Relaxed point defects in MgN4HfLi2Zr (R3m)

Each is one defect in a periodic cell, named by the atoms that it adds and removes. Nearby atoms may have rearranged, and its site needn't be the most stable one. Unless it was free, the lattice is the bulk crystal's, which may come from another functional.

One N vacancy (Hf14Li28Mg14N55Zr14), relaxed in r2SCAN:
125
Lattice="-8.0684 -2.795 0 6.4547 -5.5899 0 -1.6137 0.9317 21.1241" pbc="T T T"
Mg -3.18 -5.62 0.044
Mg 0 -5.59 0.026
Mg 3.226 -5.569 0.017
Mg -8.05 -2.804 0.017
Mg -1.632 -2.806 0.017
Mg 1.563 -2.821 0.044
Mg -4.839 -2.738 0.044
N -1.612 -6.522 1.354
N 1.613 -6.52 1.354
N -6.452 -3.728 1.352
N -3.23 -3.728 1.352
N -0.001 -3.728 1.354
N 3.227 -3.724 1.352
N -1.614 -0.932 1.359
Hf -0.001 -7.454 2.568
Hf -4.841 -4.658 2.552
Hf -1.614 -4.658 2.568
Hf 1.614 -4.659 2.568
Hf 4.843 -4.662 2.562
Hf -3.225 -1.86 2.562
Hf -0.004 -1.863 2.562
N -3.227 -5.589 3.759
N 0 -5.59 3.758
N 3.226 -5.59 3.758
N -8.069 -2.794 3.758
N -4.842 -2.795 3.759
N -1.613 -2.795 3.758
N 1.614 -2.795 3.759
Mg -1.616 -6.521 5.107
Mg 1.614 -6.524 5.107
Mg -6.452 -3.729 5.104
Mg -3.231 -3.728 5.104
Mg 0.002 -3.725 5.107
Mg 3.228 -3.723 5.104
Mg -1.614 -0.932 5.108
N -4.841 -4.658 6.448
N -1.613 -4.659 6.448
N 1.614 -4.658 6.448
N 4.842 -4.659 6.447
N -6.454 -1.863 6.448
N -3.227 -1.863 6.447
N 0 -1.864 6.447
Hf -3.227 -5.59 7.648
Hf 0 -5.59 7.647
Hf 3.227 -5.59 7.648
Hf -8.068 -2.795 7.647
Hf -4.841 -2.795 7.648
Hf -1.614 -2.795 7.647
Hf 1.614 -2.795 7.648
N -1.614 -6.522 8.854
N 1.614 -6.522 8.854
N -6.455 -3.727 8.854
N -3.227 -3.727 8.854
N 0 -3.726 8.854
N 3.228 -3.727 8.854
N -1.614 -0.932 8.854
Li -4.84 -4.658 9.727
Li -1.613 -4.658 9.726
Li 1.614 -4.658 9.727
Li 4.842 -4.659 9.727
Li -6.455 -1.863 9.726
Li -3.227 -1.864 9.727
Li 0 -1.864 9.726
Li -1.614 -6.521 10.995
Li -6.455 -3.727 10.994
Li -3.227 -3.727 10.995
Li 0 -3.727 10.995
Li 3.228 -3.727 10.995
Li -4.841 -0.931 10.995
Li -1.614 -0.932 10.995
N -4.841 -4.658 11.867
N -1.614 -4.658 11.868
N 1.614 -4.658 11.868
N 4.841 -4.659 11.868
N -6.455 -1.864 11.867
N -3.227 -1.863 11.868
N 0 -1.864 11.867
Zr -3.228 -5.59 13.093
Zr 0 -5.59 13.093
Zr 3.227 -5.59 13.093
Zr -8.068 -2.796 13.091
Zr -4.842 -2.795 13.091
Zr -1.614 -2.794 13.093
Zr 1.614 -2.794 13.091
N -1.612 -6.522 14.321
N -6.455 -3.727 14.322
N -3.228 -3.728 14.321
N -0.001 -3.726 14.321
N 3.229 -3.726 14.322
N -4.843 -0.93 14.322
N -1.614 -0.934 14.322
Li -4.848 -4.653 15.192
Li -1.614 -4.658 15.18
Li 4.853 -4.667 15.183
Li 1.615 -4.645 15.183
Li -6.456 -1.872 15.192
Li -3.24 -1.869 15.183
Li 0.008 -1.86 15.192
Li -1.615 -6.498 16.46
Li -6.455 -3.727 16.498
Li -3.207 -3.738 16.46
Li -0.02 -3.739 16.459
Li 3.252 -3.736 16.457
Li -4.846 -0.906 16.457
Li -1.634 -0.949 16.457
N -4.84 -4.659 17.347
N -1.614 -4.658 17.339
N 4.852 -4.671 17.323
N 1.619 -4.643 17.323
N -6.455 -1.862 17.347
N -3.243 -1.866 17.323
N -0.001 -1.864 17.347
Zr 1.615 -2.87 18.512
Zr -8.135 -2.759 18.512
Zr -4.777 -2.756 18.513
Zr -3.241 -5.562 18.584
Zr -0.018 -5.615 18.584
Zr -1.583 -2.797 18.584
Zr -3.228 0 18.602
N -1.611 -6.534 19.799
N -3.24 -3.723 19.799
N 0.009 -3.717 19.798
N 3.208 -3.72 19.797
N -4.837 -0.95 19.798
N -1.6 -0.918 19.797
